Relaxed surfaces of ZrMnFe (Amm2)

Miller indices refer to the conventional cell with roughly a = 8.0 Å, b = 4.9 Å, c = 8.5 Å. A slab's termination, or an adsorbate's site, needn't be the most stable one. Unless it was free, the lattice is the bulk crystal's, which may come from another functional.

A (311) slab (40 Fe, 40 Mn and 40 Zr atoms), relaxed in PBEsol with the first 40 atoms held:
120
Lattice="9.6436 0 0 2.2435 14.9909 0 0 0 26.1538" pbc="T T F"
Zr 4.793 0.989 10.975
Zr 9.615 0.989 10.975
Mn 3.431 13.396 11.089
Fe 5.884 13.411 11.099
Mn 8.252 13.396 11.089
Fe 10.706 13.411 11.099
Zr 4.682 10.829 11.215
Zr 9.504 10.829 11.215
Mn 2.298 7.079 11.845
Mn 7.119 7.079 11.845
Fe 4.744 3.63 12.039
Fe 9.565 3.63 12.039
Fe 2.401 0.2 12.24
Fe 7.223 0.2 12.24
Zr 2.24 11.438 12.851
Zr 7.062 11.438 12.851
Mn 3.521 8.879 12.998
Mn 5.88 8.859 12.985
Mn 8.343 8.879 12.998
Mn 10.702 8.859 12.985
Zr 4.707 6.273 13.114
Zr 9.529 6.273 13.114
Zr 2.327 4.532 13.245
Zr 7.148 4.532 13.245
Fe 4.632 12.9 13.169
Fe 9.454 12.9 13.169
Mn 3.542 1.948 13.359
Mn 8.364 1.948 13.359
Fe 1.174 1.963 13.369
Fe 5.996 1.963 13.369
Zr 2.215 14.372 13.484
Zr 7.037 14.372 13.484
Mn 4.653 10.622 14.114
Mn 9.475 10.622 14.114
Fe 2.277 7.172 14.309
Fe 7.099 7.172 14.309
Fe 4.756 3.743 14.509
Fe 9.578 3.743 14.509
Zr 4.596 14.981 15.121
Zr 9.417 14.981 15.121
Fe 2.295 11.502 7.686
Fe 7.117 11.502 7.686
Fe 4.656 8.011 7.847
Fe 9.477 8.011 7.847
Zr 2.323 4.315 8.248
Zr 7.145 4.315 8.248
Mn 3.626 1.818 8.545
Mn 8.448 1.818 8.545
Mn 1.156 1.786 8.554
Mn 5.978 1.786 8.554
Zr 4.687 12.315 8.647
Zr 9.509 12.315 8.647
Zr 2.241 14.168 8.629
Zr 7.063 14.168 8.629
Fe 4.72 5.825 8.716
Fe 9.542 5.825 8.716
Mn 5.883 9.816 8.84
Mn 10.704 9.816 8.84
Zr 2.287 7.285 8.876
Zr 7.109 7.285 8.876
Fe 3.513 9.825 8.898
Fe 8.335 9.825 8.898
Mn 4.74 3.598 9.571
Mn 9.562 3.598 9.571
Fe 2.377 0.064 9.723
Fe 7.199 0.064 9.723
Fe 2.292 11.656 10.007
Fe 7.114 11.656 10.007
Zr 4.69 7.875 10.597
Zr 9.512 7.875 10.597
Mn 1.168 5.337 10.72
Mn 3.48 5.316 10.704
Mn 5.989 5.337 10.72
Mn 8.302 5.316 10.704
Zr 2.345 2.757 10.849
Zr 7.167 2.757 10.849
Fe 2.276 9.335 10.911
Fe 7.098 9.335 10.911
Mn 3.416 12.403 15.284
Mn 5.847 12.404 15.31
Mn 8.238 12.403 15.284
Mn 10.669 12.404 15.31
Fe 4.728 1.49 15.377
Fe 9.549 1.49 15.377
Zr 2.246 9.809 15.372
Zr 7.068 9.809 15.372
Zr 4.691 8.064 15.498
Zr 9.513 8.064 15.498
Mn 1.09 5.508 15.644
Fe 3.577 5.516 15.645
Mn 5.912 5.508 15.644
Fe 8.399 5.516 15.645
Zr 2.334 2.925 15.734
Zr 7.156 2.925 15.734
Mn 2.167 14.087 16.408
Mn 6.989 14.087 16.408
Fe 4.603 10.772 16.649
Fe 9.425 10.772 16.649
Fe 2.354 7.241 16.814
Fe 7.176 7.241 16.814
Mn 3.621 0.927 17.434
Mn 8.443 0.927 17.434
Mn 1.098 0.969 17.445
Mn 5.92 0.969 17.445
Zr 4.749 3.589 17.41
Zr 9.57 3.589 17.41
Fe 2.309 4.96 17.61
Fe 7.131 4.96 17.61
Fe 5.855 9.011 17.716
Fe 10.677 9.011 17.716
Zr 2.147 11.578 17.728
Zr 6.969 11.578 17.728
Zr 4.549 13.505 17.679
Zr 9.371 13.505 17.679
Mn 3.439 9.045 17.855
Mn 8.261 9.045 17.855
Zr 4.779 6.554 18.073
Zr 9.601 6.554 18.073
Mn 2.351 2.596 18.541
Mn 7.173 2.596 18.541

A (013) slab (40 Fe, 40 Mn and 40 Zr atoms), relaxed in PBEsol with the first 48 atoms held:
120
Lattice="8.0867 0 0 0 16.8316 0 0 0 25.8848" pbc="T T F"
Fe 2.025 1.369 11.121
Fe 6.062 1.369 11.121
Zr 1.504 4.174 11.122
Zr 6.583 4.174 11.122
Zr 2.553 6.986 11.134
Zr 5.533 6.986 11.134
Mn 0 8.376 11.123
Fe 2.025 9.784 11.121
Fe 6.062 9.784 11.121
Zr 1.504 12.59 11.122
Zr 6.583 12.59 11.122
Zr 2.553 15.402 11.134
Zr 5.533 15.402 11.134
Mn 0 16.792 11.123
Fe 4.043 2.796 11.153
Fe 4.043 11.212 11.153
Mn 4.043 4.856 12.321
Mn 0 6.266 12.323
Mn 4.043 13.272 12.321
Mn 0 14.682 12.323
Fe 4.043 0.665 12.364
Mn 0 2.081 12.375
Fe 4.043 9.081 12.364
Mn 0 10.497 12.375
Zr 2.553 2.746 13.545
Zr 5.533 2.746 13.545
Mn 0 4.136 13.534
Fe 2.025 5.544 13.532
Fe 6.062 5.544 13.532
Zr 1.504 8.35 13.533
Zr 6.583 8.35 13.533
Zr 2.553 11.162 13.545
Zr 5.533 11.162 13.545
Mn 0 12.552 13.534
Fe 2.025 13.96 13.532
Fe 6.062 13.96 13.532
Zr 1.504 16.766 13.533
Zr 6.583 16.766 13.533
Fe 4.043 6.972 13.563
Fe 4.043 15.388 13.563
Mn 4.043 0.616 14.732
Mn 0 2.027 14.734
Mn 4.043 9.032 14.732
Mn 0 10.442 14.734
Fe 4.043 4.841 14.775
Mn 0 6.257 14.786
Fe 4.043 13.257 14.775
Mn 0 14.673 14.786
Mn 4.043 5.077 7.496
Mn 4.043 13.493 7.496
Mn 0 6.097 7.556
Mn 0 14.512 7.556
Fe 4.043 0.789 7.756
Fe 4.043 9.205 7.756
Mn 0 2.184 7.856
Mn 0 10.6 7.856
Zr 2.511 2.884 8.628
Zr 5.576 2.884 8.628
Zr 1.557 8.325 8.615
Zr 6.529 8.325 8.615
Zr 2.511 11.3 8.628
Zr 5.576 11.3 8.628
Zr 1.557 16.74 8.615
Zr 6.529 16.74 8.615
Mn 0 4.185 8.734
Mn 0 12.601 8.734
Fe 2.048 5.594 8.837
Fe 6.039 5.594 8.837
Fe 4.043 7.077 8.82
Fe 2.048 14.01 8.837
Fe 6.039 14.01 8.837
Fe 4.043 15.493 8.82
Mn 4.043 0.756 9.898
Mn 0 1.995 9.918
Fe 4.043 4.891 9.945
Mn 4.043 9.171 9.898
Mn 0 10.411 9.918
Fe 4.043 13.306 9.945
Mn 0 6.37 9.955
Mn 0 14.786 9.955
Zr 1.524 4.118 15.924
Zr 6.563 4.118 15.924
Zr 2.546 6.954 15.925
Zr 5.54 6.954 15.925
Zr 1.524 12.534 15.924
Zr 6.563 12.534 15.924
Zr 2.546 15.37 15.925
Zr 5.54 15.37 15.925
Fe 2.019 1.308 16.011
Fe 6.068 1.308 16.011
Fe 4.043 2.71 16.012
Mn 0 8.33 16.007
Fe 2.019 9.724 16.011
Fe 6.068 9.724 16.011
Fe 4.043 11.126 16.012
Mn 0 16.745 16.007
Mn 4.043 4.771 17.202
Mn 0 6.271 17.172
Mn 4.043 13.187 17.202
Mn 0 14.687 17.172
Fe 4.043 0.618 17.281
Mn 0 2.061 17.289
Fe 4.043 9.034 17.281
Mn 0 10.477 17.289
Fe 2.029 5.526 18.081
Fe 6.058 5.526 18.081
Fe 2.029 13.942 18.081
Fe 6.058 13.942 18.081
Fe 4.043 6.868 18.188
Fe 4.043 15.283 18.188
Mn 0 4.204 18.298
Mn 0 12.62 18.298
Zr 2.531 2.757 18.367
Zr 5.556 2.757 18.367
Zr 1.556 8.275 18.374
Zr 6.531 8.275 18.374
Zr 2.531 11.173 18.367
Zr 5.556 11.173 18.367
Zr 1.556 16.691 18.374
Zr 6.531 16.691 18.374

A (100) slab (16 Fe, 16 Mn and 16 Zr atoms), relaxed in PBEsol with the first 16 atoms held:
48
Lattice="4.8773 0 0 0 8.3194 0 0 0 29.6836" pbc="T T F"
Zr 0 0.004 13.047
Zr 2.439 4.163 13.047
Fe 2.439 1.391 13.568
Fe 0 5.551 13.568
Zr 0 2.763 14.097
Zr 2.439 6.923 14.097
Fe 1.213 0.658 15.587
Fe 3.664 0.658 15.587
Mn 2.439 2.784 15.587
Fe 1.225 4.818 15.587
Fe 3.652 4.818 15.587
Mn 0 6.943 15.587
Zr 0 2.763 17.077
Zr 2.439 6.923 17.077
Fe 2.439 1.391 17.605
Fe 0 5.551 17.605
Mn 2.439 2.811 7.424
Mn 0 6.971 7.424
Fe 1.251 0.686 7.646
Fe 3.627 0.686 7.646
Fe 1.188 4.845 7.646
Fe 3.689 4.845 7.646
Zr 0 2.756 8.888
Zr 2.439 6.916 8.888
Fe 2.439 1.4 9.56
Fe 0 5.56 9.56
Zr 0 0.001 10.046
Zr 2.439 4.16 10.046
Mn 1.199 2.094 11.534
Mn 3.678 2.094 11.534
Mn 0 4.109 11.543
Mn 1.239 6.254 11.534
Mn 3.638 6.254 11.534
Mn 2.439 8.269 11.543
Zr 0 0.002 18.115
Zr 2.439 4.162 18.115
Mn 1.2 2.088 19.619
Mn 3.677 2.088 19.619
Mn 0 4.103 19.631
Mn 1.239 6.247 19.619
Mn 3.638 6.247 19.619
Mn 2.439 8.263 19.631
Zr 2.439 4.14 21.114
Zr 0 8.3 21.114
Fe 2.439 1.351 21.541
Fe 0 5.51 21.541
Zr 0 2.746 22.118
Zr 2.439 6.905 22.118
